Relaxed surfaces of MgTaN2 (I41/amd)

Miller indices refer to the conventional cell with roughly a = 4.3 Å, c = 8.7 Å. A slab's termination, or an adsorbate's site, needn't be the most stable one. Unless it was free, the lattice is the bulk crystal's, which may come from another functional.

A (001) slab (6 Mg, 12 N and 6 Ta atoms), relaxed in r2SCAN:
24
Lattice="4.2873 0 0 0 4.2873 0 0 0 25.9818" pbc="T T F"
N 2.144 0 7.434
N 0 2.144 7.436
Mg 2.144 2.144 7.426
Ta 0 0 7.627
N 0 0 9.68
Mg 2.144 0 9.701
Ta 0 2.144 9.658
N 2.144 2.144 9.668
Mg 0 0 11.901
N 2.144 0 11.868
N 0 2.144 11.896
Ta 2.144 2.144 11.89
N 0 0 14.086
Ta 2.144 0 14.092
Mg 0 2.144 14.081
N 2.144 2.144 14.114
Ta 0 0 16.324
N 2.144 0 16.314
N 0 2.144 16.302
Mg 2.144 2.144 16.28
Ta 0 2.144 18.355
N 0 0 18.545
N 2.144 2.144 18.547
Mg 2.144 0 18.555

A (100) slab (10 Mg, 20 N and 10 Ta atoms), relaxed in r2SCAN:
40
Lattice="4.2873 0 0 0 8.8451 0 0 0 23.4745" pbc="T T F"
N 2.144 4.504 7.345
N 0 6.552 7.345
Mg 0 0.059 7.372
Mg 2.144 2.152 7.372
N 0 2.321 7.413
N 2.144 8.736 7.413
Ta 0 4.382 7.586
Ta 2.144 6.674 7.586
N 0 4.435 9.536
N 2.144 6.621 9.536
N 2.144 2.229 9.569
Mg 2.144 4.38 9.618
Mg 0 6.677 9.618
N 0 8.828 9.569
Ta 2.144 0.033 9.662
Ta 0 2.179 9.662
N 2.144 0.084 11.737
N 0 2.127 11.737
Mg 2.144 2.231 11.737
Ta 0 4.418 11.737
N 2.144 4.4 11.737
Ta 2.144 6.638 11.737
N 0 6.656 11.737
Mg 0 8.825 11.737
Ta 2.144 0.033 13.813
Ta 0 2.179 13.813
N 2.144 2.229 13.905
N 0 4.435 13.938
Mg 2.144 4.38 13.857
N 2.144 6.621 13.938
Mg 0 6.677 13.857
N 0 8.828 13.905
Ta 0 4.382 15.888
Ta 2.144 6.674 15.888
Mg 0 0.059 16.102
Mg 2.144 2.152 16.102
N 0 2.321 16.062
N 2.144 4.504 16.129
N 0 6.552 16.129
N 2.144 8.736 16.062
